Relaxed point defects in Hf5ZrC6 (C2/m)

Each is one defect in a periodic cell, named by the atoms that it adds and removes. Nearby atoms may have rearranged, and its site needn't be the most stable one. Unless it was free, the lattice is the bulk crystal's, which may come from another functional.

One C vacancy (C29Hf25Zr5), relaxed in r2SCAN:
59
Lattice="-7.5999 0 5.3713 -6.6461 -4.9341 -5.3731 -13.2923 -19.7365 -10.7463" pbc="T T T"
C -18.997 -23.029 -14.769
Hf -20.927 -22.956 -13.49
Hf -18.047 -21.385 -13.433
C -22.773 -23.031 -12.086
C -19.935 -21.407 -12.084
C -17.097 -19.736 -12.074
Hf -24.696 -23.009 -10.754
Hf -16.139 -18.102 -10.759
Hf -21.832 -21.384 -10.748
Hf -18.987 -19.736 -10.743
C -23.745 -21.392 -9.411
C -20.877 -19.736 -9.409
C -18.06 -18.062 -9.43
C -15.185 -16.478 -9.39
C -12.334 -14.802 -9.411
Zr -22.792 -19.736 -8.064
Zr -14.246 -14.802 -8.064
Hf -11.401 -13.154 -8.059
Hf -19.942 -18.104 -8.046
Hf -17.096 -16.439 -8.047
C -19.008 -19.736 -6.718
C -21.841 -18.075 -6.718
C -18.981 -16.463 -6.705
C -16.158 -14.802 -6.719
C -13.288 -13.132 -6.711
C -10.447 -11.509 -6.707
Hf -20.891 -16.433 -5.389
Hf -18.042 -14.802 -5.372
Hf -15.186 -13.155 -5.375
Hf -9.515 -9.868 -5.389
Hf -6.64 -4.934 -5.357
Hf -12.306 -11.58 -5.319
C -14.248 -11.508 -4.053
C -17.099 -13.147 -4.038
C -11.391 -9.868 -4.048
C -8.538 -8.192 -4.017
C -5.704 -6.576 -4.023
C -8.528 -4.934 -4.026
Hf -16.138 -11.532 -2.679
Zr -13.302 -9.868 -2.705
Hf -10.45 -8.232 -2.674
Hf -7.634 -6.649 -2.744
Zr -10.425 -4.934 -2.67
Zr -4.686 -4.934 -2.733
C -15.202 -9.868 -1.33
C -12.335 -8.207 -1.332
C -9.481 -6.574 -1.339
C -3.801 -3.294 -1.334
Hf -14.245 -8.238 -0.016
Hf -11.404 -6.595 -0.008
Hf -8.613 -4.934 0.049
Hf -2.846 -1.634 -0.012
Hf -5.66 -3.222 0.054
C -10.439 -4.934 1.337
C -7.602 -3.294 1.32
C -4.768 -1.675 1.317
Hf -9.492 -3.271 2.694
Hf -6.649 -1.633 2.7
C -8.549 -1.661 4.029
